Relaxed surfaces of Ti3Si (P42/n)

Miller indices refer to the conventional cell with roughly a = 10.1 Å, c = 5.0 Å. A slab's termination, or an adsorbate's site, needn't be the most stable one. Unless it was free, the lattice is the bulk crystal's, which may come from another functional.

A (110) slab (16 Si and 48 Ti atoms), relaxed in PBEsol with the first 24 atoms held:
64
Lattice="5.0188 0 0 0 14.2126 0 0 0 27.8231" pbc="T T F"
Ti 1.237 3.307 11.864
Ti 3.781 10.413 11.864
Ti 2.347 5.902 11.958
Ti 2.672 13.009 11.958
Si 4.824 5.35 12.312
Si 0.195 12.456 12.312
Ti 4.856 0.808 12.353
Ti 0.163 7.915 12.353
Si 2.314 1.162 12.905
Si 2.704 8.269 12.905
Ti 3.602 3.371 13.367
Ti 1.417 10.477 13.367
Ti 1.092 4.889 14.52
Ti 3.747 6.392 14.456
Ti 3.927 11.995 14.52
Ti 1.272 13.498 14.456
Ti 3.747 0.714 14.948
Ti 1.092 2.218 14.885
Ti 1.272 7.821 14.948
Ti 3.927 9.324 14.885
Ti 3.602 3.735 16.038
Ti 1.417 10.842 16.038
Si 2.314 5.944 16.499
Si 2.704 13.05 16.499
Ti 1.358 6.502 7.36
Ti 3.661 13.608 7.36
Ti 4.182 4.912 7.701
Ti 0.837 12.018 7.701
Ti 1.181 0.633 7.821
Ti 3.838 7.739 7.821
Ti 3.715 2.083 7.964
Ti 1.304 9.189 7.964
Ti 1.433 3.708 8.908
Ti 3.586 10.814 8.908
Si 2.717 5.94 9.418
Si 2.302 13.047 9.418
Ti 0.19 6.283 9.91
Ti 4.828 13.389 9.91
Si 0.195 1.733 9.986
Si 4.823 8.839 9.986
Ti 2.651 1.19 10.336
Ti 2.368 8.296 10.336
Ti 3.809 3.791 10.389
Ti 1.21 10.898 10.389
Si 4.836 1.74 17.075
Ti 4.85 6.303 17.073
Si 0.182 8.847 17.075
Ti 0.169 13.409 17.073
Ti 2.361 1.212 17.468
Ti 2.658 8.318 17.468
Ti 1.216 3.805 17.554
Ti 3.803 10.912 17.554
Ti 3.763 3.282 18.891
Ti 1.256 10.388 18.891
Ti 2.567 5.898 19.09
Ti 2.451 13.005 19.09
Ti 0.136 0.841 19.455
Si 0.08 5.396 19.492
Ti 4.883 7.948 19.455
Si 4.939 12.503 19.492
Si 2.655 1.169 20.05
Si 2.364 8.275 20.05
Ti 1.361 3.324 20.205
Ti 3.658 10.43 20.205

A (110) slab (16 Si and 48 Ti atoms), relaxed in PBEsol:
64
Lattice="5.0188 0 0 0 14.2126 0 0 0 27.4838" pbc="T T F"
Ti 3.824 3.285 7.685
Si 0.234 5.356 7.687
Ti 1.194 10.392 7.685
Si 4.785 12.462 7.687
Ti 2.74 5.853 7.768
Ti 2.279 12.959 7.768
Ti 0.045 0.782 7.947
Ti 4.974 7.888 7.947
Si 2.578 1.182 8.297
Si 2.44 8.289 8.297
Ti 1.346 3.385 8.932
Ti 3.673 10.491 8.932
Ti 1.255 6.438 9.932
Ti 3.764 13.544 9.932
Ti 3.982 4.858 10.043
Ti 1.037 11.965 10.043
Ti 3.89 2.209 10.339
Ti 1.128 9.315 10.339
Ti 1.241 0.685 10.416
Ti 3.778 7.791 10.416
Ti 1.405 3.74 11.558
Ti 3.614 10.846 11.558
Si 2.705 5.954 11.979
Si 2.314 13.06 11.979
Ti 0.167 6.297 12.538
Ti 4.852 13.404 12.538
Si 0.173 1.749 12.568
Si 4.846 8.855 12.568
Ti 2.648 1.207 12.936
Ti 2.371 8.314 12.936
Ti 3.788 3.806 13.029
Ti 1.231 10.913 13.029
Ti 1.231 3.3 14.455
Ti 2.371 5.899 14.548
Ti 3.788 10.406 14.455
Ti 2.648 13.005 14.548
Ti 4.852 0.809 14.946
Si 4.846 5.357 14.916
Ti 0.167 7.915 14.946
Si 0.173 12.463 14.916
Si 2.314 1.152 15.505
Si 2.705 8.259 15.505
Ti 3.614 3.366 15.926
Ti 1.405 10.473 15.926
Ti 1.128 4.897 17.145
Ti 3.778 6.422 17.067
Ti 3.89 12.003 17.145
Ti 1.241 13.528 17.067
Ti 1.037 2.248 17.441
Ti 3.982 9.354 17.441
Ti 3.764 0.668 17.552
Ti 1.255 7.774 17.552
Ti 3.673 3.721 18.551
Ti 1.346 10.827 18.551
Si 2.44 5.924 19.186
Si 2.578 13.03 19.186
Ti 4.974 6.324 19.536
Ti 0.045 13.431 19.536
Ti 2.279 1.253 19.715
Ti 2.74 8.36 19.715
Si 4.785 1.75 19.797
Ti 1.194 3.821 19.799
Si 0.234 8.857 19.797
Ti 3.824 10.927 19.799

A (100) slab (16 Si and 48 Ti atoms), relaxed in PBEsol:
64
Lattice="5.0188 0 0 0 10.0498 0 0 0 34.24" pbc="T T F"
Si 4.936 9.689 7.375
Ti 2.472 9.131 7.464
Ti 0.937 3.355 8.13
Ti 3.683 1.7 8.306
Ti 0.141 7.373 8.554
Ti 3.722 4.738 8.942
Si 2.66 7.121 8.977
Ti 1.244 0.685 9.293
Ti 3.768 9.425 9.873
Si 2.338 2.943 10.103
Ti 1.23 5.343 10.195
Ti 4.867 2.802 10.659
Ti 1.371 8.336 10.977
Ti 3.937 6.452 11.164
Si 0.186 0.447 11.694
Ti 2.671 1.079 11.839
Ti 2.666 3.951 12.403
Si 0.189 4.598 12.499
Ti 3.934 8.584 12.91
Ti 1.427 6.735 13.152
Ti 4.853 2.244 13.553
Ti 1.268 9.718 13.936
Si 2.313 2.097 14.169
Ti 3.779 5.711 14.276
Ti 1.245 4.372 14.922
Si 2.707 7.957 15.054
Ti 3.745 0.333 15.289
Ti 0.165 7.819 15.687
Ti 3.597 3.333 16.052
Ti 1.075 1.439 16.296
Si 4.825 5.478 16.697
Ti 2.348 6.118 16.844
Ti 2.348 8.957 17.396
Si 4.825 9.596 17.543
Ti 1.075 3.586 17.944
Ti 3.597 1.692 18.188
Ti 0.165 7.256 18.553
Ti 3.745 4.692 18.951
Si 2.707 7.118 19.186
Ti 1.245 0.653 19.318
Ti 3.779 9.363 19.964
Si 2.313 2.928 20.071
Ti 1.268 5.357 20.304
Ti 4.853 2.781 20.687
Ti 1.427 8.339 21.088
Ti 3.934 6.491 21.33
Si 0.189 0.427 21.741
Ti 2.666 1.074 21.837
Ti 2.671 3.946 22.401
Si 0.186 4.578 22.546
Ti 3.937 8.623 23.076
Ti 1.371 6.739 23.263
Ti 4.867 2.223 23.581
Ti 1.23 9.732 24.045
Si 2.338 2.082 24.137
Ti 3.768 5.65 24.367
Ti 1.244 4.339 24.947
Ti 3.722 0.287 25.298
Si 2.66 7.954 25.263
Ti 0.141 7.702 25.686
Ti 3.683 3.324 25.934
Ti 0.937 1.67 26.11
Ti 2.472 5.944 26.776
Si 4.936 5.386 26.865

A (120) slab (24 Si and 72 Ti atoms), relaxed in PBEsol:
96
Lattice="5.0188 0 0 0 22.4721 0 0 0 27.4471" pbc="T T F"
Si 2.595 15.853 7.484
Ti 1.139 17.99 7.503
Si 4.868 12.779 7.843
Ti 3.74 8.801 7.866
Ti 2.628 0.077 8.025
Ti 0.065 15.36 8.053
Si 0.121 0.544 8.171
Ti 3.858 2.739 8.24
Ti 3.823 6.036 8.217
Ti 1.273 7.454 8.206
Ti 2.356 13.372 8.265
Ti 1.027 10.489 8.354
Si 2.389 20.043 8.424
Ti 4.908 20.445 8.434
Ti 1.596 4.68 8.939
Ti 3.725 17.873 8.86
Ti 3.716 11.195 9.605
Ti 1.347 2.203 9.874
Si 2.332 9.099 9.95
Ti 2.372 15.687 10.036
Ti 1.186 18.436 10.152
Ti 3.769 0.848 10.323
Si 0.215 6.252 10.317
Ti 0.163 13.669 10.298
Ti 1.258 21.802 10.268
Ti 4.87 8.763 10.411
Ti 3.975 3.971 10.472
Si 4.849 16.204 10.464
Ti 2.705 6.693 10.697
Si 2.703 13.274 10.822
Ti 3.493 20.35 10.882
Ti 1.257 11.213 11.108
Ti 3.568 17.855 11.933
Ti 1.258 4.536 11.964
Si 2.69 2.452 12.108
Si 4.817 21.959 12.359
Ti 2.679 9.032 12.475
Ti 3.925 11.771 12.499
Ti 3.783 14.932 12.533
Ti 1.275 16.398 12.529
Ti 0.145 2.027 12.619
Ti 1.093 19.696 12.57
Ti 4.857 6.997 12.775
Si 0.198 9.551 12.846
Ti 2.335 22.443 12.786
Ti 1.417 13.54 13.064
Si 2.317 6.584 13.258
Ti 3.74 4.5 13.474
Ti 3.74 20.22 13.973
Si 2.317 18.135 14.189
Ti 1.417 11.18 14.383
Si 0.198 15.168 14.601
Ti 2.335 2.276 14.661
Ti 4.857 17.722 14.672
Ti 0.145 0.22 14.828
Ti 1.093 5.023 14.877
Ti 1.275 8.322 14.918
Ti 3.783 9.787 14.914
Ti 3.925 12.948 14.948
Ti 2.679 15.687 14.972
Si 4.817 2.761 15.088
Si 2.69 22.268 15.339
Ti 3.568 6.865 15.514
Ti 1.258 20.183 15.483
Ti 1.257 13.506 16.339
Ti 3.493 4.37 16.565
Si 2.703 11.446 16.625
Ti 2.705 18.026 16.751
Si 4.849 8.516 16.983
Ti 4.87 15.956 17.036
Ti 3.975 20.749 16.976
Ti 3.769 1.399 17.124
Ti 0.163 11.05 17.149
Si 0.215 18.467 17.13
Ti 1.258 2.917 17.179
Ti 1.186 6.283 17.296
Ti 2.372 9.032 17.411
Si 2.332 15.62 17.497
Ti 1.347 0.045 17.573
Ti 3.716 13.524 17.842
Ti 1.596 20.04 18.508
Ti 3.725 6.846 18.587
Ti 4.908 4.275 19.013
Si 2.389 4.676 19.023
Ti 1.027 14.231 19.093
Ti 2.356 11.348 19.183
Ti 1.273 17.265 19.241
Ti 3.823 18.683 19.231
Ti 3.858 21.98 19.207
Si 0.121 1.703 19.276
Ti 2.628 2.17 19.422
Ti 0.065 9.359 19.395
Si 4.868 11.941 19.604
Ti 3.74 15.919 19.581
Ti 1.139 6.73 19.944
Si 2.595 8.866 19.963

A (001) slab (24 Si and 72 Ti atoms), relaxed in PBEsol:
96
Lattice="10.0498 0 0 0 10.0498 0 0 0 30.082" pbc="T T F"
Si 7.949 5.346 7.614
Ti 6.341 7.303 7.577
Ti 8.734 7.772 7.577
Si 7.126 9.729 7.614
Ti 0.292 5.754 8.73
Ti 4.733 9.32 8.73
Ti 9.359 0.304 8.815
Ti 5.716 4.721 8.815
Ti 3.272 6.553 8.882
Ti 1.753 8.521 8.882
Ti 6.589 1.586 9.204
Ti 8.486 3.439 9.204
Ti 2.801 0.985 9.922
Ti 2.224 4.04 9.922
Si 5.514 7.138 9.881
Si 9.56 7.937 9.881
Si 0.526 2.142 10.114
Si 4.499 2.882 10.114
Ti 7.818 6.078 10.134
Ti 7.256 8.997 10.134
Ti 1.432 6.694 11.081
Ti 3.593 8.381 11.081
Ti 4.334 5.353 11.198
Ti 0.691 9.722 11.198
Ti 5.301 0.628 11.257
Ti 8.409 1.413 11.313
Ti 6.666 3.612 11.313
Ti 9.774 4.397 11.257
Si 2.908 0.435 12.371
Si 2.117 4.59 12.371
Ti 6.139 7.258 12.408
Ti 8.936 7.817 12.408
Ti 1.094 2.246 12.672
Ti 3.931 2.779 12.672
Si 7.957 5.454 12.709
Si 7.118 9.621 12.709
Ti 3.325 6.459 13.695
Ti 1.699 8.615 13.695
Ti 9.358 0.35 13.802
Ti 5.717 4.675 13.802
Ti 0.327 5.698 13.783
Ti 4.698 9.376 13.783
Ti 6.473 1.697 13.979
Ti 8.601 3.328 13.979
Ti 2.794 1.084 14.888
Ti 2.231 3.941 14.888
Si 5.484 7.115 14.859
Si 9.59 7.96 14.859
Si 0.459 2.09 15.223
Si 4.566 2.935 15.223
Ti 7.819 6.109 15.194
Ti 7.256 8.966 15.194
Ti 1.448 6.722 16.103
Ti 3.577 8.353 16.103
Ti 5.352 0.674 16.299
Ti 9.723 4.351 16.299
Ti 4.333 5.375 16.28
Ti 0.692 9.7 16.28
Ti 8.35 1.434 16.387
Ti 6.724 3.59 16.387
Si 2.932 0.429 17.373
Si 2.093 4.596 17.373
Ti 6.118 7.271 17.41
Ti 8.956 7.804 17.41
Ti 1.114 2.233 17.674
Ti 3.911 2.792 17.674
Si 7.933 5.46 17.711
Si 7.142 9.615 17.711
Ti 0.276 5.653 18.825
Ti 3.384 6.438 18.769
Ti 1.641 8.637 18.769
Ti 4.749 9.422 18.825
Ti 9.359 0.328 18.884
Ti 5.716 4.697 18.884
Ti 6.457 1.669 19.001
Ti 8.618 3.356 19.001
Ti 2.793 1.053 19.948
Ti 2.231 3.972 19.948
Si 5.551 7.167 19.968
Si 9.524 7.907 19.968
Si 0.49 2.113 20.201
Si 4.535 2.912 20.201
Ti 7.826 6.01 20.16
Ti 7.249 9.065 20.16
Ti 1.564 6.611 20.878
Ti 3.461 8.464 20.878
Ti 8.297 1.528 21.2
Ti 6.778 3.496 21.2
Ti 4.334 5.329 21.267
Ti 0.691 9.746 21.267
Ti 5.317 0.729 21.352
Ti 9.758 4.296 21.352
Si 2.924 0.321 22.468
Ti 1.316 2.278 22.505
Ti 3.709 2.747 22.505
Si 2.101 4.704 22.468

A (101) slab (24 Si and 72 Ti atoms), relaxed in PBEsol:
96
Lattice="10.0498 0 0 0 11.2333 0 0 0 27.7322" pbc="T T F"
Si 2.173 0.889 7.372
Ti 7.34 5.735 7.731
Ti 6.774 8.919 7.66
Ti 1.872 3.358 7.986
Ti 4.496 1.854 8.139
Si 9.699 4.85 8.124
Ti 3.871 10.373 8.123
Ti 9.321 7.53 8.157
Ti 1.17 9.96 8.372
Ti 9.822 1.136 8.514
Si 5.43 4.202 8.488
Ti 4.787 6.715 8.589
Ti 7.822 3.175 8.816
Ti 6.802 0.36 9.012
Si 2.887 8.315 9.209
Ti 1.607 6.009 9.343
Si 7.164 7.385 9.521
Ti 8.374 9.653 9.782
Ti 2.279 1.378 9.937
Ti 3.417 4.192 10.091
Ti 5.369 9.042 10.059
Si 4.576 0.277 10.209
Ti 0.359 3.41 10.185
Ti 9.006 5.903 10.466
Si 0.467 10.851 10.541
Ti 5.757 2.473 10.573
Ti 0.61 8.164 10.561
Ti 6.101 5.412 10.715
Ti 8.599 1.248 11.034
Ti 3.632 6.928 11.247
Ti 2.776 9.989 11.217
Si 7.959 3.699 11.261
Ti 6.469 11.009 11.891
Si 2.093 3.049 12.017
Ti 7.259 7.948 12.027
Ti 1.471 5.523 12.163
Ti 3.936 1.308 12.506
Ti 4.372 4.202 12.637
Ti 9.383 9.848 12.596
Ti 1.099 0.807 12.744
Si 9.61 7.211 12.702
Ti 4.691 8.936 13.048
Ti 9.707 3.294 13.055
Si 5.457 6.447 13.068
Ti 7.823 5.392 13.217
Ti 6.736 2.594 13.27
Ti 1.712 8.311 13.533
Si 2.931 10.573 13.807
Si 7.119 9.629 13.926
Ti 8.338 0.658 14.199
Ti 2.227 3.577 14.515
Ti 3.314 6.376 14.462
Ti 5.359 0.033 14.684
Si 4.592 2.522 14.665
Ti 0.343 5.676 14.678
Si 0.44 1.758 15.031
Ti 8.951 8.162 14.989
Ti 5.678 4.767 15.095
Ti 0.666 10.354 15.136
Ti 6.114 7.661 15.227
Ti 8.579 3.446 15.569
Ti 2.79 1.021 15.705
Si 7.957 5.921 15.715
Ti 3.581 9.193 15.841
Ti 6.418 2.041 16.486
Si 2.091 5.27 16.471
Ti 7.274 10.213 16.516
Ti 1.451 7.721 16.699
Ti 3.949 3.558 17.017
Ti 9.44 0.805 17.171
Ti 4.293 6.496 17.159
Si 9.583 9.352 17.191
Ti 1.043 3.066 17.267
Ti 9.691 5.559 17.547
Si 5.473 8.692 17.523
Ti 6.633 4.778 17.642
Ti 4.681 11.16 17.673
Ti 7.771 7.592 17.795
Ti 1.676 10.55 17.95
Si 2.886 1.585 18.211
Ti 8.443 2.96 18.389
Si 7.163 0.654 18.523
Ti 3.248 8.609 18.721
Ti 2.228 5.794 18.917
Ti 5.263 2.255 19.143
Si 4.619 4.767 19.244
Ti 0.227 7.833 19.218
Ti 8.879 10.242 19.36
Ti 0.729 1.44 19.575
Si 0.35 4.119 19.608
Ti 5.553 7.115 19.593
Ti 6.179 9.829 19.61
Ti 8.178 5.611 19.746
Ti 2.71 3.234 20.001
Ti 3.276 0.051 20.072
Si 7.877 8.08 20.36

A (210) slab (24 Si and 72 Ti atoms), relaxed in PBEsol:
96
Lattice="5.0188 0 0 0 22.4721 0 0 0 27.7561" pbc="T T F"
Si 2.429 18.287 7.38
Si 4.779 10.328 7.569
Ti 4.1 2.409 7.763
Ti 2.257 10.777 7.754
Ti 1.359 4.037 7.913
Ti 1.293 15.983 7.969
Ti 4.979 18.606 7.988
Ti 3.51 8.241 8.214
Ti 0.033 12.74 8.541
Ti 1.357 0.999 8.587
Si 0.143 21.115 8.618
Ti 3.801 5.093 8.77
Ti 2.611 20.414 8.855
Si 2.564 12.958 8.994
Ti 3.774 15.215 9.132
Ti 1.313 6.4 9.337
Si 2.704 2.858 9.715
Ti 1.013 9.088 9.658
Ti 2.66 17.675 9.847
Ti 3.798 0.461 9.874
Ti 3.715 10.568 9.982
Si 0.189 17.093 9.992
Ti 0.171 2.999 10.256
Ti 1.239 14.777 10.323
Ti 3.583 7.544 10.703
Ti 4.866 19.536 10.686
Ti 1.222 11.75 10.844
Ti 1.268 22.081 10.945
Si 4.849 5.373 11.167
Ti 2.382 4.773 11.334
Ti 3.902 13.266 11.279
Si 2.32 19.718 11.344
Si 2.299 9.534 11.845
Ti 4.009 15.904 11.931
Ti 2.368 1.931 12.062
Si 4.856 1.321 12.191
Ti 1.246 7.175 12.241
Ti 1.252 17.491 12.335
Ti 4.836 9.691 12.483
Ti 3.559 21.645 12.566
Ti 1.405 14.382 12.949
Ti 0.168 3.729 13.098
Si 0.182 12.138 13.25
Ti 3.752 18.673 13.188
Ti 3.797 6.248 13.453
Ti 2.657 11.505 13.454
Ti 1.159 20.029 13.618
Si 2.71 3.868 13.71
Si 2.71 16.357 14.047
Ti 1.159 0.196 14.138
Ti 2.657 8.72 14.303
Ti 3.797 13.977 14.303
Si 0.182 8.087 14.506
Ti 3.752 1.552 14.568
Ti 0.168 16.496 14.658
Ti 1.405 5.842 14.808
Ti 3.559 21.052 15.19
Ti 4.836 10.534 15.273
Ti 1.252 2.734 15.421
Ti 1.246 13.049 15.515
Si 4.856 18.904 15.565
Ti 2.368 18.294 15.694
Ti 4.009 4.321 15.825
Si 2.299 10.691 15.911
Si 2.32 0.507 16.412
Ti 2.382 15.452 16.422
Ti 3.902 6.959 16.477
Si 4.849 14.851 16.589
Ti 1.268 20.616 16.811
Ti 1.222 8.475 16.912
Ti 4.866 0.689 17.07
Ti 3.583 12.681 17.053
Ti 1.239 5.448 17.433
Ti 0.171 17.226 17.5
Si 0.189 3.132 17.764
Ti 3.715 9.656 17.774
Ti 2.66 2.55 17.909
Ti 3.798 19.763 17.882
Si 2.704 17.367 18.041
Ti 1.013 11.137 18.098
Ti 1.313 13.825 18.419
Ti 3.774 5.01 18.624
Si 2.564 7.267 18.762
Ti 2.611 22.283 18.901
Ti 3.801 15.132 18.986
Si 0.143 21.582 19.138
Ti 0.033 7.485 19.215
Ti 1.357 19.226 19.169
Ti 3.51 11.984 19.542
Ti 4.979 1.619 19.768
Ti 1.293 4.241 19.787
Ti 1.359 16.188 19.843
Ti 2.257 9.448 20.003
Ti 4.1 17.816 19.993
Si 4.779 9.897 20.187
Si 2.429 1.938 20.376

A (130) slab (32 Si and 96 Ti atoms), relaxed in PBEsol:
128
Lattice="5.0188 0 0 0 31.7803 0 0 0 29.1593" pbc="T T F"
Ti 2.55 23.62 7.603
Ti 1.134 19.089 7.707
Si 0.079 24.208 7.708
Si 2.597 16.973 7.96
Ti 4.891 21.677 8.312
Si 2.375 21.235 8.365
Ti 0.065 16.558 8.586
Si 4.875 13.967 8.696
Ti 2.363 14.609 9.04
Ti 3.719 19.154 9.076
Ti 3.752 9.996 9.214
Ti 1.324 25.891 9.242
Ti 1.03 11.752 9.478
Ti 4.053 27.507 9.606
Ti 1.284 8.71 9.722
Ti 3.765 24.603 9.847
Ti 3.834 7.296 9.903
Ti 1.281 23.248 9.977
Ti 1.17 19.866 10.28
Ti 3.826 3.947 10.415
Ti 2.372 17.129 10.512
Ti 2.599 1.316 10.602
Ti 3.723 12.615 10.641
Si 0.102 1.765 10.661
Ti 1.614 6.039 10.832
Ti 3.513 21.814 10.763
Ti 1.277 28.476 10.768
Si 4.848 17.692 10.874
Ti 0.168 15.159 11.02
Ti 4.855 31 11.1
Si 2.34 10.574 11.235
Si 2.677 26.454 11.352
Si 2.336 30.706 11.467
Si 2.706 14.833 11.589
Ti 4.879 10.296 11.74
Ti 0.148 26.153 11.834
Si 0.218 7.786 11.961
Si 4.819 23.605 12.042
Ti 1.349 3.663 12.069
Ti 1.26 12.821 12.115
Ti 3.573 19.511 12.133
Ti 3.771 28.694 12.195
Ti 2.71 8.275 12.273
Ti 4.001 5.522 12.416
Ti 2.333 24.14 12.397
Ti 1.093 21.397 12.533
Ti 3.759 2.353 12.766
Ti 1.229 0.813 12.946
Ti 1.275 18.158 12.898
Ti 3.789 16.692 13.087
Ti 3.937 13.564 13.44
Ti 1.08 29.464 13.403
Ti 2.686 10.847 13.746
Ti 3.594 31.274 13.728
Ti 1.266 6.303 13.814
Ti 1.418 15.389 13.779
Ti 3.753 22.125 13.874
Ti 2.351 26.693 13.861
Si 0.205 11.403 14.053
Si 2.693 4.251 14.23
Si 4.834 27.276 14.156
Ti 4.862 8.862 14.296
Si 2.324 20.083 14.338
Ti 0.148 24.707 14.378
Ti 0.148 3.895 14.781
Si 2.324 8.519 14.821
Ti 4.862 19.74 14.863
Si 2.693 24.352 14.929
Si 4.834 1.327 15.003
Si 0.205 17.199 15.106
Ti 2.351 1.91 15.298
Ti 3.753 6.478 15.286
Ti 1.266 22.299 15.346
Ti 1.418 13.213 15.38
Ti 2.686 17.755 15.413
Ti 3.594 29.109 15.431
Ti 3.937 15.038 15.72
Ti 1.08 30.918 15.756
Ti 3.789 11.911 16.073
Ti 1.229 27.789 16.213
Ti 1.275 10.444 16.261
Ti 3.759 26.249 16.393
Ti 1.093 7.206 16.627
Ti 4.001 23.08 16.743
Ti 2.333 4.462 16.762
Ti 2.71 20.328 16.886
Ti 3.573 9.092 17.026
Ti 1.26 15.782 17.044
Ti 3.771 31.689 16.964
Si 4.819 4.997 17.118
Ti 1.349 24.939 17.09
Si 0.218 20.816 17.199
Ti 0.148 2.45 17.325
Ti 4.879 18.306 17.42
Si 2.706 13.769 17.57
Si 2.336 29.676 17.692
Si 2.677 2.148 17.807
Si 2.34 18.029 17.924
Ti 0.168 13.444 18.139
Ti 4.855 29.383 18.059
Si 4.848 10.91 18.285
Ti 1.614 22.563 18.328
Ti 1.277 0.127 18.391
Ti 3.513 6.788 18.396
Ti 3.723 15.987 18.518
Si 0.102 26.838 18.498
Ti 2.372 11.473 18.647
Ti 2.599 27.286 18.557
Ti 3.826 24.655 18.744
Ti 1.17 8.737 18.879
Ti 1.281 5.354 19.182
Ti 3.765 3.999 19.312
Ti 3.834 21.307 19.256
Ti 1.284 19.892 19.438
Ti 4.053 1.095 19.553
Ti 1.03 16.851 19.681
Ti 1.324 2.711 19.917
Ti 3.752 18.606 19.946
Ti 3.719 9.448 20.083
Ti 2.363 13.993 20.119
Si 4.875 14.635 20.463
Ti 0.065 12.045 20.573
Ti 4.891 6.926 20.847
Si 2.375 7.367 20.794
Si 2.597 11.629 21.199
Si 0.079 4.394 21.451
Ti 1.134 9.513 21.452
Ti 2.55 4.982 21.556

A (510) slab (48 Si and 144 Ti atoms), relaxed in PBEsol:
192
Lattice="5.0188 0 0 0 51.2442 0 0 0 25.596" pbc="T T F"
Ti 4.901 23.685 7.535
Ti 0.117 49.307 7.535
Ti 1.247 1.347 7.621
Si 2.211 3.867 7.624
Ti 1.331 6.422 7.626
Ti 3.772 26.969 7.621
Si 2.808 29.489 7.624
Ti 3.688 32.044 7.626
Si 0.132 11.757 7.708
Si 4.887 37.379 7.708
Ti 1.466 9.622 7.843
Si 0.056 16.023 7.77
Ti 4.059 19.695 7.815
Ti 3.552 35.244 7.843
Si 4.962 41.645 7.77
Ti 0.96 45.317 7.815
Ti 2.635 12.339 7.934
Ti 2.514 15.366 7.947
Si 2.354 23.6 7.899
Ti 2.384 37.961 7.934
Ti 2.505 40.988 7.947
Si 2.664 49.222 7.899
Ti 4.796 3.88 8.344
Ti 1.317 18.185 8.304
Ti 1.278 21.237 8.312
Ti 0.223 29.502 8.344
Ti 3.702 43.807 8.304
Ti 3.741 46.859 8.312
Ti 3.777 0.202 8.54
Ti 3.721 7.587 8.469
Ti 1.242 25.824 8.54
Ti 1.298 33.209 8.469
Ti 4.861 13.874 9.155
Ti 0.158 39.496 9.155
Ti 3.956 10.099 9.399
Ti 3.777 22.072 9.417
Ti 1.063 35.721 9.399
Ti 1.242 47.694 9.417
Ti 3.718 17.343 9.486
Ti 1.301 42.965 9.486
Ti 3.738 25.139 9.627
Ti 1.281 50.761 9.627
Ti 2.631 2.449 9.798
Ti 2.621 5.335 9.78
Si 0.149 5.969 9.826
Si 2.657 19.726 9.838
Ti 2.388 28.071 9.798
Ti 2.397 30.957 9.78
Si 4.869 31.591 9.826
Si 2.362 45.348 9.838
Si 0.161 1.818 9.861
Si 2.308 13.828 9.934
Si 4.858 27.44 9.861
Si 2.711 39.45 9.934
Ti 1.367 8.224 9.962
Ti 3.652 33.846 9.962
Ti 1.275 11.366 10.101
Ti 3.743 36.989 10.101
Ti 1.058 23.393 10.189
Ti 3.961 49.015 10.189
Ti 1.191 16.181 10.316
Ti 3.828 41.803 10.316
Ti 0.128 19.699 10.412
Ti 4.891 45.321 10.412
Ti 4.839 3.906 11.261
Ti 3.745 7.447 11.333
Ti 3.751 12.272 11.306
Ti 0.18 29.528 11.261
Ti 1.274 33.07 11.333
Ti 1.268 37.895 11.306
Ti 3.958 0.208 11.47
Ti 1.06 25.83 11.47
Si 2.676 9.841 11.593
Ti 3.582 15.36 11.594
Si 2.343 35.463 11.593
Ti 1.436 40.982 11.594
Si 4.798 21.825 11.845
Si 0.221 47.447 11.845
Si 2.301 3.905 11.907
Si 4.785 17.607 11.896
Ti 2.303 18.253 11.918
Ti 2.321 21.174 11.893
Si 2.718 29.527 11.907
Si 0.234 43.229 11.896
Ti 2.716 43.875 11.918
Ti 2.698 46.796 11.893
Ti 3.575 24.057 12.09
Ti 1.444 49.679 12.09
Ti 1.265 1.507 12.225
Ti 0.138 9.827 12.236
Ti 1.06 13.602 12.17
Ti 3.753 27.129 12.225
Ti 4.881 35.449 12.236
Ti 3.959 39.224 12.17
Ti 1.187 6.23 12.282
Ti 3.831 31.852 12.282
Ti 1.187 23.334 13.314
Ti 3.831 48.956 13.314
Ti 3.753 2.435 13.371
Ti 1.06 15.962 13.426
Ti 0.138 19.737 13.36
Ti 1.265 28.057 13.371
Ti 3.959 41.584 13.426
Ti 4.881 45.359 13.36
Ti 3.575 5.507 13.506
Ti 1.444 31.129 13.506
Si 2.718 0.036 13.689
Ti 2.321 8.39 13.703
Ti 2.303 11.311 13.678
Si 4.785 11.957 13.7
Si 2.301 25.659 13.689
Ti 2.698 34.012 13.703
Ti 2.716 36.933 13.678
Si 0.234 37.579 13.7
Si 4.798 7.739 13.751
Si 0.221 33.361 13.751
Ti 3.582 14.204 14.002
Si 2.676 19.723 14.003
Ti 1.436 39.826 14.002
Si 2.343 45.345 14.003
Ti 1.06 3.734 14.126
Ti 3.958 29.356 14.126
Ti 0.18 0.036 14.335
Ti 3.751 17.292 14.29
Ti 3.745 22.116 14.263
Ti 4.839 25.658 14.335
Ti 1.268 42.914 14.29
Ti 1.274 47.739 14.263
Ti 0.128 9.865 15.184
Ti 4.891 35.487 15.184
Ti 1.191 13.383 15.28
Ti 3.828 39.005 15.28
Ti 1.058 6.171 15.407
Ti 3.961 31.793 15.407
Ti 1.275 18.198 15.495
Ti 3.743 43.82 15.495
Ti 1.367 21.34 15.634
Ti 3.652 46.962 15.634
Si 4.858 2.124 15.735
Si 2.308 15.736 15.662
Si 0.161 27.746 15.735
Si 2.711 41.358 15.662
Ti 2.388 1.493 15.798
Si 2.657 9.838 15.758
Si 0.149 23.595 15.77
Ti 2.621 24.229 15.816
Ti 2.631 27.115 15.798
Si 2.362 35.46 15.758
Si 4.869 49.217 15.77
Ti 2.397 49.851 15.816
Ti 3.738 4.425 15.969
Ti 1.281 30.047 15.969
Ti 3.718 12.221 16.11
Ti 1.301 37.843 16.11
Ti 3.777 7.492 16.179
Ti 3.956 19.465 16.197
Ti 1.242 33.114 16.179
Ti 1.063 45.087 16.197
Ti 4.861 15.69 16.441
Ti 0.158 41.312 16.441
Ti 1.242 3.74 17.056
Ti 3.721 21.977 17.127
Ti 3.777 29.362 17.056
Ti 1.298 47.599 17.127
Ti 0.223 0.062 17.252
Ti 1.278 8.327 17.284
Ti 1.317 11.379 17.292
Ti 4.796 25.684 17.252
Ti 3.741 33.949 17.284
Ti 3.702 37.001 17.292
Ti 2.514 14.198 17.649
Ti 2.505 39.82 17.649
Si 2.354 5.964 17.697
Ti 2.635 17.225 17.662
Si 2.664 31.586 17.697
Ti 2.384 42.847 17.662
Ti 4.059 9.869 17.781
Si 0.056 13.541 17.826
Ti 1.466 19.942 17.753
Ti 0.96 35.491 17.781
Si 4.962 39.163 17.826
Ti 3.552 45.564 17.753
Si 0.132 17.807 17.888
Si 4.887 43.429 17.888
Si 2.808 0.075 17.972
Ti 3.772 2.595 17.975
Ti 1.331 23.142 17.97
Si 2.211 25.697 17.972
Ti 1.247 28.217 17.975
Ti 3.688 48.764 17.97
Ti 4.901 5.879 18.061
Ti 0.117 31.501 18.061
